Relaxed structures from a DFT study of H2S adsorbed on a free monolayer of h-BN

They can include metastable forms and reference structures, such as a clean host or a free molecule. Learned potentials proposed many of the starting structures, and made any amorphous part.

A slab (B25H2N25S), relaxed in r2SCAN+rVV10 with the first atom held:
53
Lattice="12.5026 0 0 -6.2513 10.8276 0 0 0 17" pbc="T T F"
B 0 1.444 5.028
N 1.251 0.721 5.012
N 3.751 0.721 5.04
N 6.252 0.721 5.046
N 8.753 0.721 5.046
N 11.254 0.721 5.036
B 2.5 1.445 5.02
B 5.003 1.444 5.042
B 7.503 1.443 5.046
B 10.003 1.443 5.043
N 0.001 2.887 5.032
N 2.501 2.887 5.023
N 5.002 2.887 5.04
N 7.502 2.887 5.046
N 10.003 2.887 5.044
B -1.249 3.608 5.041
B 1.25 3.609 5.032
B 3.751 3.609 5.034
B 6.252 3.609 5.043
B 8.753 3.609 5.045
N -1.249 5.052 5.042
N 1.251 5.052 5.038
N 3.752 5.052 5.038
N 6.252 5.052 5.041
N 8.753 5.052 5.043
B -2.5 5.774 5.042
B 0.001 5.774 5.041
B 2.501 5.774 5.039
B 5.002 5.774 5.039
B 7.503 5.774 5.04
N -2.5 7.218 5.039
N 0.001 7.218 5.042
N 2.501 7.218 5.041
N 5.002 7.218 5.038
N 7.502 7.218 5.035
B -3.75 7.939 5.034
B -1.249 7.939 5.04
B 1.251 7.94 5.042
B 3.752 7.94 5.04
B 6.252 7.94 5.033
N -3.75 9.383 5.026
N -1.25 9.383 5.04
N 1.251 9.383 5.044
N 3.752 9.384 5.04
N 6.252 9.383 5.023
B -5.001 10.104 5.021
B -2.5 10.104 5.032
B 0.001 10.105 5.043
B 2.502 10.105 5.044
B 5.002 10.105 5.035
H 2.605 0.438 7.742
S 1.387 0.618 8.277
H 1.864 0.511 9.527

A slab (B25H2N25S), relaxed in r2SCAN+rVV10 with the first atom held:
53
Lattice="12.5026 0 0 -6.2513 10.8276 0 0 0 17" pbc="T T F"
B 0 1.444 5.028
N 1.251 0.723 5.033
N 3.751 0.723 5.031
N 6.252 0.723 5.027
N 8.752 0.723 5.025
N 11.253 0.723 5.027
B 2.501 1.444 5.032
B 5.002 1.444 5.03
B 7.502 1.445 5.026
B 10.002 1.445 5.021
N 0 2.888 5.017
N 2.501 2.888 5.031
N 5.001 2.888 5.032
N 7.502 2.888 5.024
N 10.002 2.888 5.007
B -1.251 3.609 5.005
B 1.25 3.609 5.021
B 3.752 3.61 5.032
B 6.252 3.61 5.029
B 8.753 3.61 5.016
N -1.25 5.054 4.991
N 1.25 5.054 5.025
N 3.751 5.054 5.033
N 6.252 5.054 5.029
N 8.752 5.054 5.014
B -2.501 5.776 5.005
B -0.001 5.778 5.001
B 2.502 5.776 5.028
B 5.002 5.776 5.032
B 7.503 5.776 5.024
N -2.5 7.219 5.009
N 0 7.22 5.003
N 2.501 7.219 5.025
N 5.001 7.219 5.032
N 7.502 7.219 5.026
B -3.75 7.941 5.022
B -1.25 7.941 5.012
B 1.25 7.941 5.018
B 3.751 7.941 5.029
B 6.252 7.941 5.031
N -3.75 9.385 5.028
N -1.25 9.385 5.021
N 1.251 9.385 5.023
N 3.751 9.385 5.029
N 6.252 9.385 5.032
B -5.001 10.106 5.032
B -2.5 10.106 5.027
B 0 10.107 5.024
B 2.501 10.107 5.026
B 5.002 10.107 5.03
H 0.101 4.707 7.72
S -1.105 4.942 8.26
H -0.632 4.797 9.508

A slab (B25H2N25S), relaxed in r2SCAN+rVV10 with the first atom held:
53
Lattice="12.5026 0 0 -6.2513 10.8276 0 0 0 17" pbc="T T F"
B 0 1.444 5.028
N 1.25 0.722 5.046
N 3.751 0.722 5.05
N 8.752 0.722 5.05
N 11.253 0.722 5.044
B 2.502 1.445 5.042
B 5.001 1.444 5.05
B 10.002 1.445 5.043
N 0 2.887 5.016
N 2.501 2.887 5.03
N 5.001 2.887 5.048
N 7.502 2.887 5.049
N 10.002 2.887 5.034
B -1.251 3.61 5.029
B 1.252 3.61 5.026
B 3.751 3.609 5.041
B 6.251 3.609 5.049
B 8.752 3.609 5.044
N -1.25 5.053 5.033
N 1.251 5.053 5.029
N 3.751 5.053 5.043
N 6.252 5.053 5.049
N 8.752 5.053 5.045
B -2.5 5.774 5.044
B 0 5.774 5.037
B 2.501 5.774 5.041
B 5.001 5.774 5.048
B 7.502 5.774 5.049
N -2.5 7.218 5.049
N 0 7.218 5.046
N 2.501 7.218 5.047
B -1.25 7.94 5.05
B 1.25 7.94 5.048
B 5.001 10.105 5.049
N 6.251 0.722 5.052
B 7.502 1.444 5.05
N 5.001 7.218 5.051
N 7.502 7.218 5.052
B -3.75 7.94 5.052
B 3.751 7.94 5.05
B 6.252 7.94 5.052
N -3.751 9.384 5.053
N -1.25 9.384 5.053
N 1.25 9.384 5.052
N 3.751 9.384 5.052
N 6.251 9.384 5.052
B -5.001 10.105 5.05
B -2.5 10.106 5.052
B 0 10.106 5.052
B 2.5 10.106 5.051
H 0.137 1.812 7.912
S 0.11 3.107 8.261
H 0.191 2.81 9.569

A slab (B25H2N25S), relaxed in r2SCAN+rVV10 with the first atom held:
53
Lattice="12.5026 0 0 -6.2513 10.8276 0 0 0 17" pbc="T T F"
B 0 1.444 5.028
N 1.25 0.724 5.033
N 3.751 0.724 5.042
N 6.251 0.724 5.048
N 8.752 0.724 5.045
N 11.252 0.724 5.036
B 2.501 1.445 5.035
B 5.001 1.446 5.045
B 7.501 1.446 5.047
B 10.001 1.446 5.039
N 0 2.889 5.026
N 2.5 2.889 5.028
N 5.001 2.889 5.044
N 7.501 2.89 5.046
N 10.002 2.89 5.036
B -1.252 3.613 5.027
B 1.252 3.61 5.023
B 3.751 3.611 5.038
B 6.251 3.611 5.047
B 8.751 3.612 5.043
N -1.251 5.055 5.023
N 1.25 5.055 5.031
N 3.751 5.055 5.04
N 6.251 5.055 5.046
N 8.752 5.055 5.042
B -2.501 5.777 5.037
B -0.002 5.778 5.03
B 2.502 5.777 5.036
B 5.002 5.777 5.045
B 7.501 5.777 5.046
N -2.501 7.221 5.042
N 0 7.22 5.04
N 2.5 7.22 5.043
N 5.001 7.221 5.046
N 7.501 7.221 5.046
B -3.751 7.942 5.045
B -1.251 7.943 5.044
B 1.25 7.943 5.044
B 3.751 7.942 5.045
B 6.251 7.942 5.046
N -3.751 9.386 5.044
N -1.251 9.386 5.047
N 1.25 9.386 5.047
N 3.751 9.386 5.045
N 6.251 9.386 5.042
B -5.001 10.107 5.041
B -2.501 10.108 5.045
B -0.001 10.108 5.048
B 2.5 10.108 5.046
B 5.001 10.107 5.042
H 0.03 3.19 7.708
H 0.998 4.851 7.7
S 0.423 4.078 8.636
